Relaxed structures: Im-3m Nb(110) on P63/m Nb3Te4(10-10)

16 cells of Nb(110) on 3 of Nb3Te4(10-10), with [1-11] along [0001]; the film is strained by −0.1% and −4.1% in the plane and +3.5% along its normal. The learned potential PET-MAD placed the film on the substrate, for up to three pairs of terminations. DFT then relaxed up to 6 Å on each side of the interface, with the rest of the substrate held and the rest of the film rigid, and the same atoms of each slab alone.

The interface (Nb116Te48), relaxed in r2SCAN+rVV10:
164
Lattice="-10.9446 0 0 -3.6482 -10.7519 0 0 0 43.2" pbc="T T F"
Te -10.031 -7.513 7.465
Te -6.383 -7.513 7.465
Te -2.734 -7.513 7.465
Nb -10.032 -4.837 7.46
Nb -6.384 -4.837 7.46
Nb -2.736 -4.837 7.46
Te -11.858 -3.182 8.726
Te -8.21 -3.182 8.726
Te -4.562 -3.182 8.726
Nb -11.854 -6.046 9.099
Nb -8.206 -6.046 9.099
Nb -4.558 -6.046 9.099
Te -11.858 -8.616 10.728
Te -8.21 -8.616 10.728
Te -4.562 -8.616 10.728
Te -10.031 -5.38 11.29
Te -6.383 -5.38 11.29
Te -2.735 -5.38 11.29
Te -10.032 -1.142 11.305
Te -6.384 -1.142 11.305
Te -2.736 -1.142 11.305
Nb -11.858 -3.181 11.789
Nb -8.21 -3.181 11.789
Nb -4.562 -3.181 11.789
Nb -13.681 -9.214 12.736
Nb -10.033 -9.214 12.736
Nb -6.384 -9.214 12.736
Nb -11.857 -6.914 12.948
Nb -8.208 -6.914 12.948
Nb -4.56 -6.914 12.948
Nb -10.033 -2.205 13.891
Nb -6.384 -2.205 13.891
Nb -2.736 -2.205 13.891
Te -11.857 -4.258 14.36
Te -8.208 -4.258 14.36
Te -4.56 -4.258 14.36
Te -8.208 0 14.394
Te -4.56 0 14.394
Te -0.912 0 14.394
Te -10.033 -7.535 14.961
Te -6.384 -7.535 14.961
Te -2.736 -7.535 14.961
Nb -13.681 -10.085 16.555
Nb -10.033 -10.085 16.555
Nb -6.384 -10.085 16.555
Te -10.033 -2.099 16.897
Te -6.384 -2.099 16.897
Te -2.736 -2.099 16.897
Te -11.857 -8.653 18.099
Te -8.208 -8.653 18.099
Te -4.56 -8.653 18.099
Nb -8.208 -0.667 18.441
Nb -4.56 -0.667 18.441
Nb -0.912 -0.667 18.441
Te -11.861 -3.342 19.925
Te -8.217 -3.341 19.913
Te -4.554 -3.347 19.939
Te -6.401 -10.744 20.556
Te -10.048 -0.012 20.558
Te -6.356 -0.022 20.558
Te -10.039 -6.565 20.827
Te -6.397 -6.574 20.75
Te -2.726 -6.574 20.782
Nb -11.851 -8.603 21.185
Nb -4.571 -8.596 21.189
Nb -8.214 -8.586 21.253
Nb -6.409 -3.921 21.93
Nb -10.036 -3.876 21.957
Nb -2.718 -3.907 21.96
Nb -8.184 -1.591 22.057
Nb -4.535 -1.626 22.107
Nb -0.969 -1.577 22.06
Nb -13.51 -7.684 23.381
Nb -9.986 -7.661 23.446
Nb -6.58 -7.579 23.375
Te -11.789 -9.839 23.648
Te -8.19 -9.835 23.781
Te -4.613 -9.631 23.758
Te -8.249 -5.263 23.804
Te -4.538 -5.512 23.86
Te -11.864 -5.336 23.92
Te -10.062 -2.088 24.022
Te -6.371 -2.245 24.089
Te -2.715 -2.238 24.12
Nb -6.43 -9.129 26.157
Nb -8.293 -6.591 26.25
Nb -2.838 -6.452 26.221
Nb -0.96 -1.058 26.174
Nb -11.925 -9.061 26.289
Nb -9.22 -9.121 26.299
Nb -3.654 -9.082 26.309
Nb -11.023 -6.542 26.305
Nb -5.582 -6.514 26.308
Nb -10.109 -3.852 26.27
Nb -7.387 -3.858 26.335
Nb -4.661 -3.795 26.269
Nb -1.908 -3.799 26.337
Nb -9.143 -1.028 26.431
Nb -3.78 -1.011 26.38
Nb -6.49 -1.022 26.558
Nb -5.518 -10.481 28.631
Nb -3.725 -5.112 28.645
Nb -11.037 -2.435 28.639
Nb -13.751 -10.469 28.695
Nb -8.259 -10.442 28.71
Nb -12.855 -7.766 28.689
Nb -10.104 -7.79 28.727
Nb -7.372 -7.817 28.675
Nb -4.639 -7.798 28.678
Nb -11.932 -5.119 28.683
Nb -9.225 -5.143 28.675
Nb -6.479 -5.128 28.674
Nb -8.295 -2.449 28.703
Nb -5.529 -2.419 28.712
Nb -2.809 -2.403 28.678
Nb -11.028 -10.423 28.778
Nb -11.933 -9.13 31.099
Nb -9.197 -9.13 31.099
Nb -6.461 -9.13 31.099
Nb -3.724 -9.13 31.099
Nb -11.021 -6.441 31.099
Nb -8.285 -6.441 31.099
Nb -5.549 -6.441 31.099
Nb -2.812 -6.441 31.099
Nb -10.109 -3.753 31.099
Nb -7.373 -3.753 31.099
Nb -4.636 -3.753 31.099
Nb -1.9 -3.753 31.099
Nb -9.197 -1.066 31.099
Nb -6.461 -1.066 31.099
Nb -3.724 -1.066 31.099
Nb -0.988 -1.066 31.099
Nb -13.758 -10.472 33.509
Nb -11.022 -10.472 33.509
Nb -8.286 -10.472 33.509
Nb -5.55 -10.472 33.509
Nb -12.846 -7.784 33.509
Nb -10.11 -7.784 33.509
Nb -7.374 -7.784 33.509
Nb -4.638 -7.784 33.509
Nb -11.934 -5.096 33.509
Nb -9.198 -5.096 33.509
Nb -6.462 -5.096 33.509
Nb -3.725 -5.096 33.509
Nb -11.022 -2.408 33.509
Nb -8.286 -2.408 33.509
Nb -5.55 -2.408 33.509
Nb -2.813 -2.408 33.509
Nb -11.936 -9.128 35.799
Nb -9.2 -9.128 35.799
Nb -6.463 -9.128 35.799
Nb -3.727 -9.128 35.799
Nb -11.024 -6.44 35.799
Nb -8.287 -6.44 35.799
Nb -5.551 -6.44 35.799
Nb -2.815 -6.44 35.799
Nb -10.112 -3.752 35.799
Nb -7.375 -3.752 35.799
Nb -4.639 -3.752 35.799
Nb -1.903 -3.752 35.799
Nb -9.2 -1.064 35.799
Nb -6.463 -1.064 35.799
Nb -3.727 -1.064 35.799
Nb -0.991 -1.064 35.799

The strained slab of Im-3m Nb(110) alone (Nb80), relaxed in r2SCAN+rVV10:
80
Lattice="-10.9446 0 0 -3.6482 -10.7519 0 0 0 22.4" pbc="T T F"
Nb -12.317 -9.995 6.487
Nb -9.581 -9.995 6.487
Nb -6.845 -9.995 6.487
Nb -4.108 -9.995 6.487
Nb -11.405 -7.306 6.487
Nb -8.669 -7.306 6.487
Nb -5.932 -7.306 6.487
Nb -3.196 -7.306 6.487
Nb -10.493 -4.619 6.487
Nb -7.756 -4.619 6.487
Nb -5.02 -4.619 6.487
Nb -2.284 -4.619 6.487
Nb -9.581 -1.931 6.487
Nb -6.845 -1.931 6.487
Nb -4.108 -1.931 6.487
Nb -1.372 -1.931 6.487
Nb -13.229 -8.652 8.791
Nb -10.492 -8.652 8.791
Nb -7.756 -8.652 8.791
Nb -5.02 -8.652 8.791
Nb -12.316 -5.964 8.791
Nb -9.58 -5.964 8.791
Nb -6.844 -5.964 8.791
Nb -4.108 -5.964 8.791
Nb -11.404 -3.276 8.791
Nb -8.668 -3.276 8.791
Nb -5.932 -3.276 8.791
Nb -3.196 -3.276 8.791
Nb -10.492 -0.588 8.791
Nb -7.756 -0.588 8.791
Nb -5.02 -0.588 8.791
Nb -2.284 -0.588 8.791
Nb -12.316 -9.996 11.198
Nb -9.579 -9.996 11.198
Nb -6.843 -9.996 11.198
Nb -4.107 -9.996 11.198
Nb -11.403 -7.308 11.198
Nb -8.667 -7.308 11.198
Nb -5.931 -7.308 11.198
Nb -3.195 -7.308 11.198
Nb -10.491 -4.62 11.198
Nb -7.755 -4.62 11.198
Nb -5.019 -4.62 11.198
Nb -2.283 -4.62 11.198
Nb -9.579 -1.932 11.198
Nb -6.843 -1.932 11.198
Nb -4.107 -1.932 11.198
Nb -1.371 -1.932 11.198
Nb -13.229 -8.65 13.608
Nb -10.492 -8.65 13.608
Nb -7.756 -8.65 13.608
Nb -5.02 -8.65 13.608
Nb -12.317 -5.962 13.608
Nb -9.58 -5.962 13.608
Nb -6.844 -5.962 13.608
Nb -4.108 -5.962 13.608
Nb -11.405 -3.274 13.608
Nb -8.668 -3.274 13.608
Nb -5.932 -3.274 13.608
Nb -3.196 -3.274 13.608
Nb -10.492 -0.587 13.608
Nb -7.756 -0.587 13.608
Nb -5.02 -0.587 13.608
Nb -2.284 -0.587 13.608
Nb -12.318 -9.995 15.899
Nb -9.582 -9.995 15.899
Nb -6.846 -9.995 15.899
Nb -4.11 -9.995 15.899
Nb -11.406 -7.307 15.899
Nb -8.67 -7.307 15.899
Nb -5.934 -7.307 15.899
Nb -3.198 -7.307 15.899
Nb -10.494 -4.619 15.899
Nb -7.758 -4.619 15.899
Nb -5.022 -4.619 15.899
Nb -2.286 -4.619 15.899
Nb -9.582 -1.931 15.899
Nb -6.846 -1.931 15.899
Nb -4.11 -1.931 15.899
Nb -1.374 -1.931 15.899

The interface (Nb116Te48), relaxed in r2SCAN+rVV10:
164
Lattice="-10.9446 0 0 -3.6482 -10.7519 0 0 0 43.2" pbc="T T F"
Te -11.854 -8.761 7.555
Te -8.206 -8.761 7.555
Te -4.557 -8.761 7.555
Te -10.031 -5.461 7.871
Te -6.383 -5.461 7.871
Te -2.735 -5.461 7.871
Te -10.032 -1.452 8.058
Te -6.384 -1.452 8.058
Te -2.735 -1.452 8.058
Nb -11.856 -3.443 8.79
Nb -8.208 -3.443 8.79
Nb -4.559 -3.443 8.79
Nb -13.68 -9.395 9.522
Nb -10.032 -9.395 9.522
Nb -6.384 -9.395 9.522
Nb -11.857 -6.931 9.636
Nb -8.209 -6.931 9.636
Nb -4.561 -6.931 9.636
Nb -10.034 -2.319 10.751
Nb -6.386 -2.319 10.751
Nb -2.738 -2.319 10.751
Te -8.207 -0.108 11.19
Te -4.559 -0.108 11.19
Te -0.911 -0.108 11.19
Te -11.859 -4.38 11.348
Te -8.211 -4.38 11.348
Te -4.563 -4.38 11.348
Te -10.032 -7.598 11.636
Te -6.383 -7.598 11.636
Te -2.735 -7.598 11.636
Nb -13.681 -10.085 13.335
Nb -10.033 -10.085 13.335
Nb -6.384 -10.085 13.335
Te -10.033 -2.099 13.677
Te -6.384 -2.099 13.677
Te -2.736 -2.099 13.677
Te -11.857 -8.653 14.879
Te -8.208 -8.653 14.879
Te -4.56 -8.653 14.879
Nb -8.208 -0.667 15.22
Nb -4.56 -0.667 15.22
Nb -0.912 -0.667 15.22
Te -11.857 -3.217 16.815
Te -8.208 -3.217 16.815
Te -4.56 -3.217 16.815
Te -10.033 -6.494 17.416
Te -6.384 -6.494 17.416
Te -2.736 -6.494 17.416
Te -10.033 0 17.382
Te -6.384 0 17.382
Te -2.736 0 17.382
Nb -11.857 -8.547 17.885
Nb -8.208 -8.547 17.885
Nb -4.56 -8.547 17.885
Nb -10.033 -3.838 18.827
Nb -6.384 -3.838 18.827
Nb -2.736 -3.838 18.827
Nb -8.208 -1.538 19.04
Nb -4.56 -1.538 19.04
Nb -0.912 -1.538 19.04
Nb -10.008 -7.618 19.935
Nb -2.774 -7.625 19.943
Nb -6.406 -7.618 19.974
Te -11.851 -5.487 20.403
Te -11.86 -9.602 20.495
Te -8.228 -9.644 20.482
Te -4.583 -9.631 20.478
Te -8.221 -5.415 20.566
Te -4.553 -5.454 20.708
Te -10.04 -2.068 21.007
Te -2.72 -2.087 21.003
Te -6.406 -2.178 21.057
Nb -2.421 -4.571 22.51
Nb -10.238 -4.536 22.465
Nb -6.577 -4.826 22.852
Te -6.631 -7.658 23.263
Te -13.937 -8.888 23.78
Nb -12.119 -6.549 23.752
Nb -4.186 -6.162 23.834
Te -4.519 -3.252 23.932
Te -10.165 -8.826 23.964
Nb -9.04 -6.191 23.977
Te -8.35 -3.169 24.115
Te -11.837 -2.905 24.071
Nb -10.436 -4.655 26.021
Nb -2.293 -4.703 25.967
Nb -12.237 -10.006 26.104
Nb -5.862 -7.306 26.085
Nb -6.768 -10.01 26.228
Nb -4.086 -9.986 26.227
Nb -11.296 -7.27 26.219
Nb -3.113 -7.336 26.196
Nb -9.468 -10.105 26.337
Nb -8.57 -7.41 26.291
Nb -7.685 -4.759 26.328
Nb -5.002 -4.718 26.276
Nb -6.77 -1.921 26.281
Nb -4.054 -1.868 26.349
Nb -9.546 -1.834 26.285
Nb -1.406 -1.786 26.434
Nb -13.188 -8.656 28.565
Nb -10.482 -8.64 28.605
Nb -7.71 -8.631 28.6
Nb -4.947 -8.633 28.608
Nb -9.55 -5.957 28.6
Nb -4.049 -5.989 28.628
Nb -12.298 -5.943 28.568
Nb -11.353 -3.306 28.559
Nb -8.635 -3.268 28.603
Nb -5.883 -3.292 28.617
Nb -3.121 -3.306 28.601
Nb -10.446 -0.576 28.642
Nb -7.703 -0.58 28.608
Nb -6.769 -5.993 28.672
Nb -4.941 -0.583 28.692
Nb -2.233 -0.537 28.713
Nb -12.266 -9.988 31.037
Nb -9.53 -9.988 31.037
Nb -6.793 -9.988 31.037
Nb -4.057 -9.988 31.037
Nb -11.354 -7.3 31.037
Nb -8.618 -7.3 31.037
Nb -5.881 -7.3 31.037
Nb -3.145 -7.3 31.037
Nb -10.442 -4.612 31.037
Nb -7.706 -4.612 31.037
Nb -4.969 -4.612 31.037
Nb -2.233 -4.612 31.037
Nb -9.53 -1.924 31.037
Nb -6.793 -1.924 31.037
Nb -4.057 -1.924 31.037
Nb -1.321 -1.924 31.037
Nb -13.179 -8.642 33.448
Nb -10.443 -8.642 33.448
Nb -7.707 -8.642 33.448
Nb -4.971 -8.642 33.448
Nb -12.267 -5.954 33.448
Nb -9.531 -5.954 33.448
Nb -6.795 -5.954 33.448
Nb -4.058 -5.954 33.448
Nb -11.355 -3.266 33.448
Nb -8.619 -3.266 33.448
Nb -5.883 -3.266 33.448
Nb -3.146 -3.266 33.448
Nb -10.443 -0.578 33.448
Nb -7.707 -0.578 33.448
Nb -4.97 -0.578 33.448
Nb -2.234 -0.578 33.448
Nb -12.269 -9.987 35.738
Nb -9.532 -9.987 35.738
Nb -6.796 -9.987 35.738
Nb -4.06 -9.987 35.738
Nb -11.357 -7.299 35.738
Nb -8.62 -7.299 35.738
Nb -5.884 -7.299 35.738
Nb -3.148 -7.299 35.738
Nb -10.444 -4.611 35.738
Nb -7.708 -4.611 35.738
Nb -4.972 -4.611 35.738
Nb -2.236 -4.611 35.738
Nb -9.533 -1.923 35.738
Nb -6.796 -1.923 35.738
Nb -4.06 -1.923 35.738
Nb -1.324 -1.923 35.738
